Relaxed structures: NaCdI3

Biaxial strain was applied to NaCdI3 in the (0001) plane. Positive strain is tensile. Indices refer to the conventional cell of the ordered crystal (R-3). The atoms and the rest of the lattice relaxed, so that the only stress is the imposed one.

NaCdI3 (R-3), relaxed in HSE06 (VASP):
{"group": "R-3", "cell": {"a": 7.717, "c": 21.639}, "sites": [["Cd", "6c", 0, 0, 0.3394], ["I", "18f", 0.0099, 0.6451, 0.9209], ["Na", "6c", 0, 0, 0.1498]]}

NaCdI3 (R-3), relaxed in vdW-DF2 (VASP):
{"group": "R-3", "cell": {"a": 7.928, "c": 21.903}, "sites": [["Cd", "6c", 0, 0, 0.3421], ["I", "18f", 0.0115, 0.6527, 0.9187], ["Na", "6c", 0, 0, 0.1501]]}

NaCdI3 (R-3), -2% biaxial strain in the (0001) plane, relaxed in HSE06 (VASP):
{"group": "R-3", "cell": {"a": 7.559, "c": 22.083}, "sites": [["Cd", "6c", 0, 0, 0.3384], ["I", "18f", 0.0085, 0.3583, 0.9217], ["Na", "6c", 0, 0, 0.1543]]}

NaCdI3 (R-3), -2% biaxial strain in the (0001) plane, relaxed in PBEsol (VASP):
{"group": "R-3", "cell": {"a": 7.465, "c": 21.748}, "sites": [["Cd", "6c", 0, 0, 0.3373], ["I", "18f", 0.0069, 0.3565, 0.9213], ["Na", "6c", 0, 0, 0.1552]]}

NaCdI3 (R-3), -2% biaxial strain in the (0001) plane, relaxed in r2SCAN (VASP):
{"group": "R-3", "cell": {"a": 7.524, "c": 21.983}, "sites": [["Cd", "6c", 0, 0, 0.3376], ["I", "18f", 0.0071, 0.3544, 0.921], ["Na", "6c", 0, 0, 0.1557]]}

NaCdI3 (R-3), -2% biaxial strain in the (0001) plane, relaxed in vdW-DF2 (VASP):
{"group": "R-3", "cell": {"a": 7.769, "c": 22.352}, "sites": [["Cd", "6c", 0, 0, 0.3408], ["I", "18f", 0.0098, 0.6865, 0.2527], ["Na", "6c", 0, 0, 0.1545]]}

NaCdI3 (R-3), -1% biaxial strain in the (0001) plane, relaxed in HSE06 (VASP):
{"group": "R-3", "cell": {"a": 7.637, "c": 21.864}, "sites": [["Cd", "6c", 0, 0, 0.3388], ["I", "18f", 0.0092, 0.6476, 0.9213], ["Na", "6c", 0, 0, 0.152]]}

NaCdI3 (R-3), -1% biaxial strain in the (0001) plane, relaxed in PBEsol (VASP):
{"group": "R-3", "cell": {"a": 7.541, "c": 21.508}, "sites": [["Cd", "6c", 0, 0, 0.3377], ["I", "18f", 0.0077, 0.6472, 0.9208], ["Na", "6c", 0, 0, 0.1527]]}

NaCdI3 (R-3), -1% biaxial strain in the (0001) plane, relaxed in r2SCAN (VASP):
{"group": "R-3", "cell": {"a": 7.6, "c": 21.766}, "sites": [["Cd", "6c", 0, 0, 0.3381], ["I", "18f", 0.0077, 0.6507, 0.9208], ["Na", "6c", 0, 0, 0.1544]]}

NaCdI3 (R-3), -1% biaxial strain in the (0001) plane, relaxed in vdW-DF2 (VASP):
{"group": "R-3", "cell": {"a": 7.848, "c": 22.127}, "sites": [["Cd", "6c", 0, 0, 0.3412], ["I", "18f", 0.0107, 0.6545, 0.919], ["Na", "6c", 0, 0, 0.1522]]}

NaCdI3 (R-3), +1% biaxial strain in the (0001) plane, relaxed in HSE06 (VASP):
{"group": "R-3", "cell": {"a": 7.791, "c": 21.447}, "sites": [["Cd", "6c", 0, 0, 0.3399], ["I", "18f", 0.0106, 0.367, 0.9207], ["Na", "6c", 0, 0, 0.1483]]}

NaCdI3 (R-3), +1% biaxial strain in the (0001) plane, relaxed in PBEsol (VASP):
{"group": "R-3", "cell": {"a": 7.694, "c": 21.035}, "sites": [["Cd", "6c", 0, 0, 0.3387], ["I", "18f", 0.0093, 0.3673, 0.9198], ["Na", "6c", 0, 0, 0.1479]]}

NaCdI3 (R-3), +1% biaxial strain in the (0001) plane, relaxed in r2SCAN (VASP):
{"group": "R-3", "cell": {"a": 7.754, "c": 21.363}, "sites": [["Cd", "6c", 0, 0, 0.3392], ["I", "18f", 0.0094, 0.6462, 0.9201], ["Na", "6c", 0, 0, 0.1502]]}

NaCdI3 (R-3), +1% biaxial strain in the (0001) plane, relaxed in vdW-DF2 (VASP):
{"group": "R-3", "cell": {"a": 8.006, "c": 21.684}, "sites": [["Cd", "6c", 0, 0, 0.3431], ["I", "18f", 0.0124, 0.6513, 0.9184], ["Na", "6c", 0, 0, 0.1483]]}

NaCdI3 (R-3), +2% biaxial strain in the (0001) plane, relaxed in HSE06 (VASP):
{"group": "R-3", "cell": {"a": 7.868, "c": 21.242}, "sites": [["Cd", "6c", 0, 0, 0.3404], ["I", "18f", 0.0112, 0.3694, 0.9204], ["Na", "6c", 0, 0, 0.1461]]}

NaCdI3 (R-3), +2% biaxial strain in the (0001) plane, relaxed in PBEsol (VASP):
{"group": "R-3", "cell": {"a": 7.77, "c": 20.805}, "sites": [["Cd", "6c", 0, 0, 0.3392], ["I", "18f", 0.0101, 0.6401, 0.9193], ["Na", "6c", 0, 0, 0.1457]]}

NaCdI3 (R-3), +2% biaxial strain in the (0001) plane, relaxed in r2SCAN (VASP):
{"group": "R-3", "cell": {"a": 7.831, "c": 21.155}, "sites": [["Cd", "6c", 0, 0, 0.3397], ["I", "18f", 0.01, 0.6448, 0.9199], ["Na", "6c", 0, 0, 0.149]]}

NaCdI3 (R-3), +2% biaxial strain in the (0001) plane, relaxed in vdW-DF2 (VASP):
{"group": "R-3", "cell": {"a": 8.086, "c": 21.464}, "sites": [["Cd", "6c", 0, 0, 0.3439], ["I", "18f", 0.013, 0.3632, 0.9181], ["Na", "6c", 0, 0, 0.146]]}

NaCdI3 (R-3), +2% biaxial strain in the (0001) plane, other dimensions held, relaxed in HSE06 (VASP):
{"group": "R-3", "cell": {"a": 7.868, "c": 21.663}, "sites": [["Cd", "6c", 0, 0, 0.3399], ["I", "18f", 0.011, 0.3698, 0.9213], ["Na", "6c", 0, 0, 0.1465]]}

NaCdI3 (R-3), +2% biaxial strain in the (0001) plane, other dimensions held, relaxed in PBEsol (VASP):
{"group": "R-3", "cell": {"a": 7.77, "c": 21.267}, "sites": [["Cd", "6c", 0, 0, 0.339], ["I", "18f", 0.0102, 0.64, 0.9205], ["Na", "6c", 0, 0, 0.1469]]}

NaCdI3 (R-3), +2% biaxial strain in the (0001) plane, other dimensions held, relaxed in r2SCAN (VASP):
{"group": "R-3", "cell": {"a": 7.831, "c": 21.574}, "sites": [["Cd", "6c", 0, 0, 0.3393], ["I", "18f", 0.01, 0.6446, 0.9208], ["Na", "6c", 0, 0, 0.1498]]}

NaCdI3 (R-3), +2% biaxial strain in the (0001) plane, other dimensions held, relaxed in vdW-DF2 (VASP):
{"group": "R-3", "cell": {"a": 8.086, "c": 21.908}, "sites": [["Cd", "6c", 0, 0, 0.3432], ["I", "18f", 0.0128, 0.3636, 0.9188], ["Na", "6c", 0, 0, 0.1464]]}
